Relaxed structures from a DFT study of these cases:
- a 2-atom Ru cluster on bare tetragonal W2N(001), of the β-Mo2N type
- a single Ru adatom on bare tetragonal W2N(001), of the β-Mo2N type
- a 3-atom Ru cluster on bare tetragonal W2N(001), of the β-Mo2N type
- a 4-atom Ru cluster on bare tetragonal W2N(001), of the β-Mo2N type
- a 5-atom Ru cluster on bare tetragonal W2N(001), of the β-Mo2N type
- a 6-atom Ru cluster on bare tetragonal W2N(001), of the β-Mo2N type

They can include metastable forms and reference structures, such as a clean host or a free molecule. Learned potentials proposed many of the starting structures, and made any amorphous part.

A slab (N32Ru5W64), relaxed in PBEsol with the first 48 atoms held:
101
Lattice="12.1025 0 0 0 12.1025 0 0 0 24.8" pbc="T T F"
W 3.026 0 2
W 9.077 0 2
W 0 3.026 2
W 6.051 3.026 2
W 3.026 6.051 2
W 9.077 6.051 2
W 0 9.077 2
W 6.051 9.077 2
N 4.538 1.513 2.143
N 10.59 1.513 2.143
N 1.513 4.538 2.143
N 7.564 4.538 2.143
N 4.538 7.564 2.143
N 10.59 7.564 2.143
N 1.513 10.59 2.143
N 7.564 10.59 2.143
W 0 0 2.286
W 6.051 0 2.286
W 3.026 3.026 2.286
W 9.077 3.026 2.286
W 0 6.051 2.286
W 6.051 6.051 2.286
W 3.026 9.077 2.286
W 9.077 9.077 2.286
W 1.513 1.513 3.96
W 7.564 1.513 3.96
W 4.538 4.538 3.96
W 10.59 4.538 3.96
W 1.513 7.564 3.96
W 7.564 7.564 3.96
W 4.538 10.59 3.96
W 10.59 10.59 3.96
N 3.026 0 4.103
N 9.077 0 4.103
N 0 3.026 4.103
N 6.051 3.026 4.103
N 3.026 6.051 4.103
N 9.077 6.051 4.103
N 0 9.077 4.103
N 6.051 9.077 4.103
W 4.538 1.513 4.246
W 10.59 1.513 4.246
W 1.513 4.538 4.246
W 7.564 4.538 4.246
W 4.538 7.564 4.246
W 10.59 7.564 4.246
W 1.513 10.59 4.246
W 7.564 10.59 4.246
W 0.008 6.043 5.889
N 4.543 4.53 6.047
N 7.552 7.578 6.049
W 0.015 0 6.091
W 6.042 0.002 6.101
N 1.523 1.506 6.069
N 7.558 1.511 6.063
W 3.061 2.965 6.105
W 9.042 3.005 6.133
N 10.591 4.562 6.146
W 6.046 6.074 6.107
N 1.535 7.557 6.091
W 3.038 9.084 6.144
W 9.018 9.135 6.054
N 4.544 10.594 6.055
N 10.59 10.598 6.064
W 3.049 0.01 6.323
W 6.011 2.995 6.314
W 12.07 2.997 6.282
W 8.978 5.959 6.292
W 3.106 6.133 6.286
W 6.05 9.098 6.321
W 0.111 9.174 6.262
W 9.037 12.063 6.316
N 0.171 6.147 7.877
W 4.543 1.511 7.98
W 10.671 1.462 8.045
W 1.53 4.554 7.997
W 4.474 4.551 8.039
W 4.54 7.553 7.986
W 10.662 7.596 7.98
W 1.473 10.581 8.039
W 4.546 10.616 8.046
W 7.555 10.605 7.962
W 7.515 1.46 8.056
W 1.461 1.68 8.112
W 7.509 4.583 8.059
W 7.671 7.47 8.103
W 1.569 7.741 8.147
W 10.692 10.453 8.135
W 10.373 4.237 8.202
N 8.988 9.149 8.188
N 0.035 12.087 8.242
N 8.932 2.866 8.338
N 3.095 2.993 8.314
N 5.997 6.064 8.28
N 3.125 9.148 8.377
N 6.02 12.095 8.355
Ru 9.309 6.167 9.525
Ru 0.032 3.295 9.624
Ru 11.793 8.716 9.745
Ru 11.91 5.926 9.793
Ru 10.585 7.215 11.265

A slab (N32Ru5W64), relaxed in PBEsol with the first 48 atoms held:
101
Lattice="12.1025 0 0 0 12.1025 0 0 0 24.8" pbc="T T F"
W 3.026 0 2
W 9.077 0 2
W 0 3.026 2
W 6.051 3.026 2
W 3.026 6.051 2
W 9.077 6.051 2
W 0 9.077 2
W 6.051 9.077 2
N 4.538 1.513 2.143
N 10.59 1.513 2.143
N 1.513 4.538 2.143
N 7.564 4.538 2.143
N 4.538 7.564 2.143
N 10.59 7.564 2.143
N 1.513 10.59 2.143
N 7.564 10.59 2.143
W 0 0 2.286
W 6.051 0 2.286
W 3.026 3.026 2.286
W 9.077 3.026 2.286
W 0 6.051 2.286
W 6.051 6.051 2.286
W 3.026 9.077 2.286
W 9.077 9.077 2.286
W 1.513 1.513 3.96
W 7.564 1.513 3.96
W 4.538 4.538 3.96
W 10.59 4.538 3.96
W 1.513 7.564 3.96
W 7.564 7.564 3.96
W 4.538 10.59 3.96
W 10.59 10.59 3.96
N 3.026 0 4.103
N 9.077 0 4.103
N 0 3.026 4.103
N 6.051 3.026 4.103
N 3.026 6.051 4.103
N 9.077 6.051 4.103
N 0 9.077 4.103
N 6.051 9.077 4.103
W 4.538 1.513 4.246
W 10.59 1.513 4.246
W 1.513 4.538 4.246
W 7.564 4.538 4.246
W 4.538 7.564 4.246
W 10.59 7.564 4.246
W 1.513 10.59 4.246
W 7.564 10.59 4.246
N 7.588 1.483 6.032
N 4.577 4.517 6.042
N 10.588 4.52 6.039
N 10.59 10.591 6.04
W 12.088 0 6.089
N 1.509 1.514 6.068
W 9.07 2.997 6.098
W 6.19 5.946 6.127
W 12.056 6.104 6.054
N 7.586 7.548 6.069
N 1.499 7.597 6.051
W 9.079 9.068 6.105
W 2.95 9.165 6.11
N 4.54 10.602 6.056
W 6.072 12.096 6.06
W 3.016 6.092 6.248
W 3.071 2.975 6.252
W 6.075 3.001 6.311
W 12.066 2.953 6.302
W 9.128 6.074 6.302
W 6.106 9.131 6.297
W 12.069 9.056 6.309
W 2.985 12.075 6.277
W 9.096 12.074 6.319
W 1.436 4.591 7.941
W 4.542 7.629 7.943
W 10.588 1.511 7.966
W 10.613 4.5 8.028
W 10.623 7.579 7.953
W 7.558 10.599 7.957
W 10.609 10.566 8.033
W 1.469 1.329 8.116
W 7.54 1.615 8.083
W 4.523 4.708 8.096
W 1.504 7.453 8.125
W 7.698 7.608 8.122
W 1.586 10.557 8.053
W 4.486 10.632 8.127
W 4.469 1.354 8.153
W 7.691 4.673 8.217
N 6.114 12.048 8.216
N 9.139 3 8.289
N 11.998 6.062 8.297
N 9.12 9.114 8.334
N 12.049 12.04 8.323
Ru 5.951 3.123 9.325
Ru 2.925 3.301 9.314
N 2.968 1.347 9.391
N 3.008 10.592 9.41
Ru 5.741 6.25 9.515
N 7.721 6.163 9.46
Ru 3.102 8.653 9.533
Ru 3.076 5.965 9.667

A slab (N32Ru5W64, net moment 0.1 μB), relaxed in r2SCAN+rVV10 with the first 48 atoms held:
101
Lattice="12.1025 0 0 0 12.1025 0 0 0 24.8" pbc="T T F"
W 3.026 0 2
W 9.077 0 2
W 0 3.026 2
W 6.051 3.026 2
W 3.026 6.051 2
W 9.077 6.051 2
W 0 9.077 2
W 6.051 9.077 2
N 4.538 1.513 2.143
N 10.59 1.513 2.143
N 1.513 4.538 2.143
N 7.564 4.538 2.143
N 4.538 7.564 2.143
N 10.59 7.564 2.143
N 1.513 10.59 2.143
N 7.564 10.59 2.143
W 0 0 2.286
W 6.051 0 2.286
W 3.026 3.026 2.286
W 9.077 3.026 2.286
W 0 6.051 2.286
W 6.051 6.051 2.286
W 3.026 9.077 2.286
W 9.077 9.077 2.286
W 1.513 1.513 3.96
W 7.564 1.513 3.96
W 4.538 4.538 3.96
W 10.59 4.538 3.96
W 1.513 7.564 3.96
W 7.564 7.564 3.96
W 4.538 10.59 3.96
W 10.59 10.59 3.96
N 3.026 0 4.103
N 9.077 0 4.103
N 0 3.026 4.103
N 6.051 3.026 4.103
N 3.026 6.051 4.103
N 9.077 6.051 4.103
N 0 9.077 4.103
N 6.051 9.077 4.103
W 4.538 1.513 4.246
W 10.59 1.513 4.246
W 1.513 4.538 4.246
W 7.564 4.538 4.246
W 4.538 7.564 4.246
W 10.59 7.564 4.246
W 1.513 10.59 4.246
W 7.564 10.59 4.246
W 12.068 6.057 5.904
N 7.573 1.506 6.043
W 3.055 3.002 5.997
N 4.564 4.496 6.049
N 7.54 7.596 6.045
W 9.046 9.102 6.036
W 0.005 -0.001 6.127
N 1.554 1.496 6.073
W 9.078 3.042 6.102
N 10.572 4.542 6.104
W 6.056 6.047 6.135
W 3.042 9.053 6.124
N 4.527 10.574 6.055
N 10.591 10.598 6.06
W 6.065 12.099 6.093
N 1.529 7.469 6.163
W 3.099 0.043 6.312
W 12.057 2.884 6.262
W 6.035 2.964 6.325
W 8.983 6.006 6.334
W 3.183 6.118 6.35
W 0.005 9.11 6.279
W 6.079 9.147 6.331
W 9.008 12.053 6.301
N 0.075 5.641 7.845
W 7.543 1.433 8.042
W 4.533 1.52 7.964
W 10.616 1.525 8.05
W 1.492 10.646 8.041
W 7.593 10.586 7.976
W 1.357 1.469 8.129
N 3.124 2.925 8.147
W 7.597 4.485 8.061
W 4.6 4.687 8.104
W 7.588 7.411 8.096
W 4.557 7.595 8.072
W 10.673 10.607 8.1
W 4.565 10.669 8.053
W 10.693 4.229 8.234
W 10.617 7.868 8.206
W 1.581 7.958 8.233
N 8.992 9.148 8.22
N 8.977 2.89 8.332
W 1.503 4.281 8.295
N 6.08 6.066 8.348
N 3.153 9.246 8.372
N 6.066 12.093 8.388
N 12.065 12.088 8.384
Ru 9.356 6.002 9.304
Ru 2.808 6.088 9.345
Ru 0.037 6.287 9.656
Ru 12.086 9.003 9.796
Ru 0.099 3.191 9.852

A slab (N32Ru5W64), relaxed in RPBE with the first 48 atoms held:
101
Lattice="12.1025 0 0 0 12.1025 0 0 0 24.8" pbc="T T F"
W 3.026 0 2
W 9.077 0 2
W 0 3.026 2
W 6.051 3.026 2
W 3.026 6.051 2
W 9.077 6.051 2
W 0 9.077 2
W 6.051 9.077 2
N 4.538 1.513 2.143
N 10.59 1.513 2.143
N 1.513 4.538 2.143
N 7.564 4.538 2.143
N 4.538 7.564 2.143
N 10.59 7.564 2.143
N 1.513 10.59 2.143
N 7.564 10.59 2.143
W 0 0 2.286
W 6.051 0 2.286
W 3.026 3.026 2.286
W 9.077 3.026 2.286
W 0 6.051 2.286
W 6.051 6.051 2.286
W 3.026 9.077 2.286
W 9.077 9.077 2.286
W 1.513 1.513 3.96
W 7.564 1.513 3.96
W 4.538 4.538 3.96
W 10.59 4.538 3.96
W 1.513 7.564 3.96
W 7.564 7.564 3.96
W 4.538 10.59 3.96
W 10.59 10.59 3.96
N 3.026 0 4.103
N 9.077 0 4.103
N 0 3.026 4.103
N 6.051 3.026 4.103
N 3.026 6.051 4.103
N 9.077 6.051 4.103
N 0 9.077 4.103
N 6.051 9.077 4.103
W 4.538 1.513 4.246
W 10.59 1.513 4.246
W 1.513 4.538 4.246
W 7.564 4.538 4.246
W 4.538 7.564 4.246
W 10.59 7.564 4.246
W 1.513 10.59 4.246
W 7.564 10.59 4.246
W 12.067 6.067 5.987
N 1.543 1.492 6.122
N 7.574 1.509 6.096
W 3.056 3.002 6.115
N 4.561 4.514 6.096
N 7.55 7.579 6.09
W 9.056 9.094 6.125
N 4.534 10.575 6.106
N 10.593 10.595 6.114
W 6.059 12.096 6.144
W 9.079 3.037 6.203
N 10.582 4.543 6.163
W 6.056 6.043 6.203
N 1.527 7.497 6.223
W 3.038 9.057 6.206
W 0.007 12.098 6.203
W 12.07 2.918 6.323
W 0.015 9.099 6.343
W 3.093 0.035 6.375
W 6.038 2.967 6.386
W 8.993 6.002 6.393
W 3.153 6.112 6.404
W 6.077 9.131 6.391
W 9.022 12.06 6.365
N 0.057 5.711 7.974
W 7.553 1.44 8.13
W 4.553 1.503 8.067
W 1.486 10.624 8.148
W 4.567 10.648 8.139
W 7.58 10.586 8.074
W 1.393 1.51 8.211
W 10.634 1.526 8.154
W 7.587 4.5 8.166
W 4.547 4.638 8.189
W 7.587 7.435 8.182
W 4.545 7.565 8.168
W 10.685 10.596 8.195
N 3.131 2.913 8.329
W 10.644 4.265 8.329
W 10.628 7.853 8.33
W 1.488 4.322 8.401
W 1.586 7.9 8.354
N 8.998 9.151 8.354
N 8.977 2.883 8.491
N 6.064 6.045 8.457
N 3.143 9.223 8.499
N 6.069 12.087 8.52
N 12.092 12.099 8.508
Ru 9.314 6.038 9.518
Ru 2.829 6.061 9.585
Ru 0.015 6.267 9.844
Ru 0.069 3.209 9.978
Ru 12.093 8.997 9.955

A slab (N32Ru5W64, net moment 1.7 μB), relaxed in r2SCAN+rVV10 with the first 48 atoms held:
101
Lattice="12.1025 0 0 0 12.1025 0 0 0 24.8" pbc="T T F"
W 3.026 0 2
W 9.077 0 2
W 0 3.026 2
W 6.051 3.026 2
W 3.026 6.051 2
W 9.077 6.051 2
W 0 9.077 2
W 6.051 9.077 2
N 4.538 1.513 2.143
N 10.59 1.513 2.143
N 1.513 4.538 2.143
N 7.564 4.538 2.143
N 4.538 7.564 2.143
N 10.59 7.564 2.143
N 1.513 10.59 2.143
N 7.564 10.59 2.143
W 0 0 2.286
W 6.051 0 2.286
W 3.026 3.026 2.286
W 9.077 3.026 2.286
W 0 6.051 2.286
W 6.051 6.051 2.286
W 3.026 9.077 2.286
W 9.077 9.077 2.286
W 1.513 1.513 3.96
W 7.564 1.513 3.96
W 4.538 4.538 3.96
W 10.59 4.538 3.96
W 1.513 7.564 3.96
W 7.564 7.564 3.96
W 4.538 10.59 3.96
W 10.59 10.59 3.96
N 3.026 0 4.103
N 9.077 0 4.103
N 0 3.026 4.103
N 6.051 3.026 4.103
N 3.026 6.051 4.103
N 9.077 6.051 4.103
N 0 9.077 4.103
N 6.051 9.077 4.103
W 4.538 1.513 4.246
W 10.59 1.513 4.246
W 1.513 4.538 4.246
W 7.564 4.538 4.246
W 4.538 7.564 4.246
W 10.59 7.564 4.246
W 1.513 10.59 4.246
W 7.564 10.59 4.246
W 6.093 6.009 5.875
W 2.983 9.119 5.875
W 6.055 0.002 6.143
W 12.085 0.018 6.11
N 1.509 1.515 6.066
N 7.567 1.51 6.066
W 3.023 3.025 6.144
W 9.095 3.008 6.11
N 4.553 4.547 6.101
N 10.592 4.535 6.066
W -0.001 6.049 6.144
N 7.555 7.549 6.101
N 1.521 7.579 6.101
W 9.079 9.081 6.143
N 4.523 10.581 6.101
N 10.587 10.593 6.066
W 3.017 0.006 6.344
W 9.109 0.032 6.343
W 6.06 3.02 6.344
W 12.073 2.996 6.344
W 2.913 5.939 6.302
W 9.083 6.043 6.344
W 12.097 9.086 6.344
W 6.165 9.191 6.302
N 6.105 5.998 7.906
N 2.972 9.131 7.906
W 4.539 1.513 7.978
W 10.591 1.514 7.998
W 7.549 4.554 7.985
W 4.539 7.565 8.033
W 10.59 7.565 7.978
W 1.528 10.575 7.985
W 1.504 1.486 8.068
W 7.575 1.543 8.068
W 10.562 4.529 8.068
W 1.572 4.597 8.092
W 7.506 10.532 8.092
W 10.619 10.6 8.068
W 4.401 4.539 8.173
W 1.514 7.426 8.173
W 7.565 7.703 8.173
W 4.677 10.59 8.173
N 12.079 0.025 8.363
N 6.083 0.079 8.373
N 2.995 2.948 8.374
N 9.102 3.002 8.363
N 12.025 6.021 8.374
N 9.156 9.109 8.373
Ru 3.215 6.241 9.771
Ru 5.863 8.889 9.771
Ru 5.81 6.294 9.912
Ru 3.269 8.835 9.912
Ru 4.54 7.565 11.521

A slab (N32Ru5W64, net moment 1 μB), relaxed in RPBE with the first 48 atoms held:
101
Lattice="12.1025 0 0 0 12.1025 0 0 0 24.8" pbc="T T F"
W 3.026 0 2
W 9.077 0 2
W 0 3.026 2
W 6.051 3.026 2
W 3.026 6.051 2
W 9.077 6.051 2
W 0 9.077 2
W 6.051 9.077 2
N 4.538 1.513 2.143
N 10.59 1.513 2.143
N 1.513 4.538 2.143
N 7.564 4.538 2.143
N 4.538 7.564 2.143
N 10.59 7.564 2.143
N 1.513 10.59 2.143
N 7.564 10.59 2.143
W 0 0 2.286
W 6.051 0 2.286
W 3.026 3.026 2.286
W 9.077 3.026 2.286
W 0 6.051 2.286
W 6.051 6.051 2.286
W 3.026 9.077 2.286
W 9.077 9.077 2.286
W 1.513 1.513 3.96
W 7.564 1.513 3.96
W 4.538 4.538 3.96
W 10.59 4.538 3.96
W 1.513 7.564 3.96
W 7.564 7.564 3.96
W 4.538 10.59 3.96
W 10.59 10.59 3.96
N 3.026 0 4.103
N 9.077 0 4.103
N 0 3.026 4.103
N 6.051 3.026 4.103
N 3.026 6.051 4.103
N 9.077 6.051 4.103
N 0 9.077 4.103
N 6.051 9.077 4.103
W 4.538 1.513 4.246
W 10.59 1.513 4.246
W 1.513 4.538 4.246
W 7.564 4.538 4.246
W 4.538 7.564 4.246
W 10.59 7.564 4.246
W 1.513 10.59 4.246
W 7.564 10.59 4.246
W 6.091 6.012 5.951
W 2.986 9.116 5.951
N 1.512 1.514 6.125
N 7.565 1.511 6.125
N 10.591 4.538 6.125
N 10.588 10.591 6.125
W 6.047 0.003 6.222
W 12.09 0.013 6.179
W 3.03 3.023 6.222
W 9.089 3.013 6.179
N 4.553 4.545 6.158
W 12.1 6.056 6.222
N 1.519 7.578 6.158
N 7.558 7.55 6.158
W 9.08 9.072 6.222
N 4.524 10.583 6.158
W 3.022 0.006 6.416
W 9.107 0.03 6.409
W 6.055 3.02 6.416
W 12.072 2.995 6.409
W 2.929 5.954 6.362
W 9.083 6.048 6.415
W 12.097 9.08 6.416
W 6.148 9.174 6.362
N 6.097 6.005 8.017
N 2.98 9.123 8.017
W 4.538 1.513 8.095
W 10.59 1.513 8.101
W 7.546 4.556 8.102
W 10.59 7.564 8.095
W 1.531 10.572 8.102
W 1.498 1.484 8.16
W 7.579 1.541 8.159
W 10.561 4.524 8.159
W 1.566 4.592 8.193
W 4.538 7.564 8.17
W 7.511 10.536 8.193
W 10.618 10.604 8.159
W 4.402 4.544 8.272
W 1.519 7.427 8.271
W 7.558 7.701 8.271
W 4.675 10.584 8.272
N 12.079 0.024 8.504
N 6.085 0.081 8.503
N 2.992 2.945 8.503
N 9.101 3.002 8.504
N 12.022 6.018 8.503
N 9.158 9.11 8.503
Ru 3.192 6.217 9.93
Ru 5.885 8.911 9.93
Ru 5.815 6.286 10.059
Ru 3.261 8.841 10.059
Ru 4.538 7.564 11.71

A slab (N32Ru6W64), relaxed in PBEsol with the first 48 atoms held:
102
Lattice="12.1025 0 0 0 12.1025 0 0 0 24.8" pbc="T T F"
W 3.026 0 2
W 9.077 0 2
W 0 3.026 2
W 6.051 3.026 2
W 3.026 6.051 2
W 9.077 6.051 2
W 0 9.077 2
W 6.051 9.077 2
N 4.538 1.513 2.143
N 10.59 1.513 2.143
N 1.513 4.538 2.143
N 7.564 4.538 2.143
N 4.538 7.564 2.143
N 10.59 7.564 2.143
N 1.513 10.59 2.143
N 7.564 10.59 2.143
W 0 0 2.286
W 6.051 0 2.286
W 3.026 3.026 2.286
W 9.077 3.026 2.286
W 0 6.051 2.286
W 6.051 6.051 2.286
W 3.026 9.077 2.286
W 9.077 9.077 2.286
W 1.513 1.513 3.96
W 7.564 1.513 3.96
W 4.538 4.538 3.96
W 10.59 4.538 3.96
W 1.513 7.564 3.96
W 7.564 7.564 3.96
W 4.538 10.59 3.96
W 10.59 10.59 3.96
N 3.026 0 4.103
N 9.077 0 4.103
N 0 3.026 4.103
N 6.051 3.026 4.103
N 3.026 6.051 4.103
N 9.077 6.051 4.103
N 0 9.077 4.103
N 6.051 9.077 4.103
W 4.538 1.513 4.246
W 10.59 1.513 4.246
W 1.513 4.538 4.246
W 7.564 4.538 4.246
W 4.538 7.564 4.246
W 10.59 7.564 4.246
W 1.513 10.59 4.246
W 7.564 10.59 4.246
W 12.079 0.029 5.893
W 3.054 9.053 5.893
N 10.575 4.544 6.05
N 7.57 7.549 6.049
W 6.071 0.022 6.124
N 1.519 1.53 6.084
N 7.561 1.52 6.061
W 3.048 3.045 6.124
W 9.022 3.038 6.082
N 4.545 4.536 6.061
W 6.064 5.996 6.082
W 12.061 6.046 6.145
W 9.072 9.036 6.145
N 4.556 10.595 6.084
W 3.161 0.135 6.234
N 1.52 7.609 6.172
N 10.635 10.597 6.172
W 0.038 3.042 6.276
W 6.101 3.075 6.316
W 9.008 5.982 6.322
W 3.019 6.072 6.272
W 11.984 8.959 6.278
W 6.068 9.114 6.276
W 9.098 12.096 6.271
N 0.21 0.17 7.883
N 3.198 9.285 7.885
W 4.503 1.477 8.049
W 10.613 4.376 8.035
W 7.542 4.516 7.983
W 7.402 7.587 8.035
W 1.694 10.77 7.98
W 10.59 1.439 8.087
W 7.735 1.456 8.096
W 1.57 4.457 8.058
W 4.482 4.709 8.096
W 10.524 7.499 8.072
W 4.465 7.564 8.087
W 7.483 10.646 8.058
W 1.736 1.539 8.162
W 4.565 10.813 8.161
N 6.133 0.128 8.341
N 9.056 3.038 8.305
N 3.153 3.107 8.341
N 6.064 6.029 8.305
W 1.373 7.133 8.257
W 10.158 10.45 8.257
N 11.946 5.843 8.366
N 8.868 8.921 8.366
Ru 0.085 9.161 8.983
Ru 9.23 0.035 9.742
Ru 3.061 6.205 9.741
Ru 2.738 8.892 9.703
Ru 11.914 11.818 9.702
Ru 2.761 11.838 9.79

A slab (N32Ru6W64), relaxed in PBEsol with the first 48 atoms held:
102
Lattice="12.1025 0 0 0 12.1025 0 0 0 24.8" pbc="T T F"
W 3.026 0 2
W 9.077 0 2
W 0 3.026 2
W 6.051 3.026 2
W 3.026 6.051 2
W 9.077 6.051 2
W 0 9.077 2
W 6.051 9.077 2
N 4.538 1.513 2.143
N 10.59 1.513 2.143
N 1.513 4.538 2.143
N 7.564 4.538 2.143
N 4.538 7.564 2.143
N 10.59 7.564 2.143
N 1.513 10.59 2.143
N 7.564 10.59 2.143
W 0 0 2.286
W 6.051 0 2.286
W 3.026 3.026 2.286
W 9.077 3.026 2.286
W 0 6.051 2.286
W 6.051 6.051 2.286
W 3.026 9.077 2.286
W 9.077 9.077 2.286
W 1.513 1.513 3.96
W 7.564 1.513 3.96
W 4.538 4.538 3.96
W 10.59 4.538 3.96
W 1.513 7.564 3.96
W 7.564 7.564 3.96
W 4.538 10.59 3.96
W 10.59 10.59 3.96
N 3.026 0 4.103
N 9.077 0 4.103
N 0 3.026 4.103
N 6.051 3.026 4.103
N 3.026 6.051 4.103
N 9.077 6.051 4.103
N 0 9.077 4.103
N 6.051 9.077 4.103
W 4.538 1.513 4.246
W 10.59 1.513 4.246
W 1.513 4.538 4.246
W 7.564 4.538 4.246
W 4.538 7.564 4.246
W 10.59 7.564 4.246
W 1.513 10.59 4.246
W 7.564 10.59 4.246
W 6.014 0.042 5.884
W 9.114 9.055 5.892
W 0.031 0.018 6.134
N 1.512 1.519 6.061
N 7.549 1.505 6.074
W 3.019 3.041 6.095
W 9.071 3.036 6.118
N 4.536 4.53 6.051
N 10.6 4.53 6.052
W 0.059 6.028 6.096
W 6.041 6.04 6.134
N 1.527 7.549 6.053
N 7.564 7.549 6.076
W 3.019 9.062 6.108
N 4.538 10.6 6.098
N 10.582 10.571 6.146
W 3.045 0.013 6.318
W 9.173 0.115 6.291
W 6.044 3.028 6.317
W 0.052 3.076 6.312
W 3.01 6.002 6.326
W 9.005 5.989 6.28
W 5.94 8.965 6.254
W 0.018 9.086 6.338
N 6.02 0.033 7.91
N 8.994 8.894 7.899
W 4.566 1.485 7.992
W 1.508 4.538 7.986
W 4.52 4.492 8.046
W 7.555 4.555 7.979
W 10.565 4.606 8.041
W 10.516 7.48 8.025
W 7.507 10.498 7.956
W 1.597 1.554 8.054
W 7.679 1.577 8.128
W 10.54 1.572 8.075
W 1.42 7.62 8.094
W 4.583 7.618 8.064
W 7.391 7.551 8.143
W 1.57 10.561 8.064
W 4.601 10.459 8.174
W 10.78 10.907 8.214
N 0.138 0.169 8.341
N 9.088 3.133 8.341
N 0.045 5.994 8.296
N 5.985 5.952 8.35
N 3.012 9.04 8.287
N 3.041 3.049 8.357
Ru 11.853 9.076 9.435
Ru 8.929 11.948 9.55
Ru 6.357 9.273 9.77
Ru 9.112 9.358 9.81
Ru 6.341 11.88 9.858
Ru 7.774 10.644 11.388

A slab (N32Ru6W64), relaxed in PBEsol with the first 48 atoms held:
102
Lattice="12.1025 0 0 0 12.1025 0 0 0 24.8" pbc="T T F"
W 3.026 0 2
W 9.077 0 2
W 0 3.026 2
W 6.051 3.026 2
W 3.026 6.051 2
W 9.077 6.051 2
W 0 9.077 2
W 6.051 9.077 2
N 4.538 1.513 2.143
N 10.59 1.513 2.143
N 1.513 4.538 2.143
N 7.564 4.538 2.143
N 4.538 7.564 2.143
N 10.59 7.564 2.143
N 1.513 10.59 2.143
N 7.564 10.59 2.143
W 0 0 2.286
W 6.051 0 2.286
W 3.026 3.026 2.286
W 9.077 3.026 2.286
W 0 6.051 2.286
W 6.051 6.051 2.286
W 3.026 9.077 2.286
W 9.077 9.077 2.286
W 1.513 1.513 3.96
W 7.564 1.513 3.96
W 4.538 4.538 3.96
W 10.59 4.538 3.96
W 1.513 7.564 3.96
W 7.564 7.564 3.96
W 4.538 10.59 3.96
W 10.59 10.59 3.96
N 3.026 0 4.103
N 9.077 0 4.103
N 0 3.026 4.103
N 6.051 3.026 4.103
N 3.026 6.051 4.103
N 9.077 6.051 4.103
N 0 9.077 4.103
N 6.051 9.077 4.103
W 4.538 1.513 4.246
W 10.59 1.513 4.246
W 1.513 4.538 4.246
W 7.564 4.538 4.246
W 4.538 7.564 4.246
W 10.59 7.564 4.246
W 1.513 10.59 4.246
W 7.564 10.59 4.246
W 2.994 9.109 5.946
W 12.05 0.052 6.023
N 1.498 1.522 6.042
N 7.562 1.511 6.047
N 10.592 4.541 6.048
N 10.581 10.603 6.041
W 6.054 0.006 6.119
W 3.033 3.014 6.107
W 9.083 3.019 6.089
N 4.562 4.517 6.064
W 6.107 5.995 6.105
W 12.097 6.047 6.119
N 7.586 7.539 6.064
N 1.522 7.57 6.102
W 9.088 9.071 6.107
N 4.534 10.583 6.098
W 2.979 5.949 6.248
W 6.154 9.122 6.246
W 9.097 0.041 6.295
W 3.091 0.07 6.301
W 12.061 3.005 6.296
W 6.109 3.054 6.309
W 9.047 5.992 6.309
W 12.034 9.011 6.303
N 3.165 8.957 7.927
W 7.616 1.515 8.038
W 10.589 1.513 7.959
W 1.602 4.529 8.041
W 7.59 4.513 7.974
W 10.586 4.487 8.039
W 7.568 10.501 8.041
W 1.628 1.501 8.079
W 4.548 1.5 8.057
W 4.468 4.623 8.105
W 4.59 7.519 8.145
W 7.482 7.635 8.105
W 10.598 7.557 8.056
W 10.601 10.477 8.079
W 1.35 10.753 8.055
N 12.01 0.093 8.169
W 1.473 7.291 8.185
W 4.804 10.615 8.182
N 6.192 0.061 8.316
N 3.068 3.024 8.29
N 6.17 5.934 8.295
N 12.04 5.909 8.317
N 9.078 9.038 8.29
N 9.092 3.01 8.352
Ru 0.168 8.982 9.482
Ru 3.121 11.932 9.483
Ru 3.117 6.317 9.685
Ru 5.79 8.985 9.691
Ru 2.809 9.288 9.791
Ru 1.196 10.905 10.62
